Relaxed point defects in PSbGa2 (I-42d)

Each is one defect in a periodic cell, named by the atoms that it adds and removes. Nearby atoms may have rearranged, and its site needn't be the most stable one. Unless it was free, the lattice is the bulk crystal's, which may come from another functional.

One interstitial H atom (Ga24HP12Sb12, charge +1), loosely relaxed in r2SCAN+rVV10:
49
Lattice="2.8874 -8.6623 -5.7228 2.8874 8.6623 -5.7228 8.6623 -2.8874 5.7228" pbc="T T T"
P 5.763 -2.892 -8.566
Sb 8.661 0.003 -8.575
P 5.748 2.945 -8.542
Ga 7.23 -1.673 -7.156
Ga 4.327 -4.134 -7.148
Ga 4.324 1.673 -7.145
Sb 5.811 0.018 -5.762
Sb 5.76 -5.794 -5.715
P 8.652 -2.892 -5.714
Sb 11.543 -0.014 -5.736
Sb 5.815 5.737 -5.687
P 14.231 -2.748 -5.5
Ga 4.181 -1.456 -4.365
Ga 7.434 -4.348 -4.29
Ga 9.87 -1.435 -4.287
Ga 7.427 1.462 -4.285
Ga 4.077 4.332 -4.283
Ga 4.111 -7.145 -4.189
Ga 13.105 -4.361 -4.183
P 2.983 0.04 -2.959
P 8.657 -5.791 -2.864
Sb 5.784 -2.892 -2.874
P 8.654 0.016 -2.865
Sb 5.766 2.907 -2.858
Sb 11.481 2.852 -2.938
P 8.628 5.783 -2.874
Sb 11.487 -2.866 -2.802
Ga 1.79 -1.566 -1.834
Ga 10.072 -10.305 -1.477
Ga 7.22 -7.003 -1.424
Ga 4.363 -4.551 -1.421
Ga 10.071 -4.57 -1.409
Ga 7.218 -1.223 -1.45
Ga 4.345 1.236 -1.411
Ga 10.092 1.219 -1.408
Ga 7.203 4.565 -1.423
H 0.824 -0.594 -0.415
P 5.78 -5.782 -0.002
P 11.551 -5.78 -0.017
Sb 8.644 -2.888 -0.012
P 5.791 0.002 -0.014
P 11.544 0.005 -0.004
Sb 8.65 2.895 -0.007
Ga 10.328 -7.234 1.39
Ga 6.96 -4.285 1.4
Ga 4.553 -1.398 1.422
Ga 10.305 -1.447 1.396
Ga 7.005 1.439 1.431
Sb 8.673 -0.014 2.851

One interstitial H atom (Ga24HP12Sb12, charge -1), loosely relaxed in r2SCAN+rVV10:
49
Lattice="2.8874 -8.6623 -5.7228 2.8874 8.6623 -5.7228 8.6623 -2.8874 5.7228" pbc="T T T"
P 5.765 -2.89 -8.598
Ga 4.325 -4.126 -7.156
Ga 7.198 -1.653 -7.161
Ga 4.342 1.68 -7.182
P 8.641 -2.89 -5.751
Sb 5.799 -5.756 -5.727
P 2.901 -2.899 -5.713
Sb 5.736 -0.011 -5.747
P 2.917 2.84 -5.703
Ga 9.904 -1.451 -4.367
Ga 7.42 1.438 -4.36
Ga 4.126 -7.199 -4.311
Ga 13.214 -4.301 -4.29
Ga 4.118 4.319 -4.29
Ga 7.407 -4.281 -4.248
Ga 4.14 -1.483 -4.248
P 8.672 -0.006 -3.002
Sb 5.771 -8.661 -2.869
P 2.906 -5.756 -2.879
Sb 11.539 -2.868 -2.872
Sb 5.788 2.867 -2.874
P 8.647 -5.751 -2.846
Sb 5.86 -2.779 -2.76
P 2.898 -0.028 -2.835
Sb 11.479 2.776 -2.735
Ga 10.127 -10.311 -1.453
Ga 4.37 -4.508 -1.474
Ga 1.418 -1.263 -1.454
Ga 7.198 4.578 -1.463
Ga 7.212 -6.997 -1.429
Ga 10.131 -4.567 -1.424
Ga 4.334 1.22 -1.422
Ga 7.484 -1.028 -1.209
Ga 9.849 1.011 -1.207
H 8.661 -0.01 -0.296
Sb 8.69 -8.653 -0.028
P 5.767 -5.766 -0.018
Sb 8.693 -2.982 0.048
Sb 2.887 -2.898 -0.009
P 0.014 0.009 -0.015
P 5.758 0.032 0.033
Sb 8.617 2.968 0.016
Ga 10.352 -1.498 1.436
Ga 4.544 -1.446 1.424
Ga 6.979 1.486 1.45
Ga 10.293 -7.182 1.464
Ga 7.022 -4.406 1.49
P 5.786 -2.885 2.843
Sb 8.68 0 2.819

One interstitial H atom (Ga24HP12Sb12, atomic moments summing to 0.5 μB), loosely relaxed in r2SCAN+rVV10:
49
Lattice="2.8874 -8.6623 -5.7228 2.8874 8.6623 -5.7228 8.6623 -2.8874 5.7228" pbc="T T T"
P 5.769 -2.899 -8.577
P 5.758 2.951 -8.528
Ga 4.328 -4.141 -7.156
Ga 7.261 -1.675 -7.189
Ga 4.332 1.667 -7.146
Sb 5.836 0 -5.788
Sb 5.754 -5.815 -5.73
P 8.657 -2.901 -5.719
P 14.099 -2.667 -5.429
Ga 4.202 -1.474 -4.391
Ga 7.428 -4.361 -4.3
Ga 9.882 -1.446 -4.289
Ga 7.436 1.445 -4.292
Ga 4.1 4.337 -4.295
Ga 4.069 -7.145 -4.202
Ga 13.09 -4.361 -4.172
P 3.029 0.009 -3.008
Sb 5.779 -8.657 -2.896
P 8.659 -5.801 -2.872
Sb 5.786 -2.909 -2.87
P 8.667 0.007 -2.865
Sb 5.776 2.901 -2.865
P 8.631 5.778 -2.871
Sb 11.475 -2.885 -2.777
Ga 1.733 -1.379 -1.68
Ga 7.227 -1.235 -1.451
Ga 10.033 -10.298 -1.448
Ga 7.207 -7.004 -1.432
Ga 4.364 -4.562 -1.39
Ga 10.054 -4.574 -1.391
Ga 4.345 1.219 -1.446
Ga 10.119 1.229 -1.429
Ga 7.213 4.555 -1.422
H 0.781 -0.465 -0.531
Sb 8.636 -8.654 -0.017
P 5.795 -5.789 0.005
P 11.547 -5.799 -0.019
Sb 2.928 -2.929 -0.001
Sb 8.631 -2.899 0.015
P 5.79 -0.007 -0.026
P 11.55 0 -0.004
Sb 8.656 2.878 -0.005
Ga 10.313 -7.231 1.414
Ga 6.981 -4.327 1.449
Ga 10.332 -1.463 1.401
Ga 4.551 -1.428 1.4
Ga 7.011 1.42 1.43
Sb 8.666 -5.782 2.835
Sb 8.676 -0.04 2.857
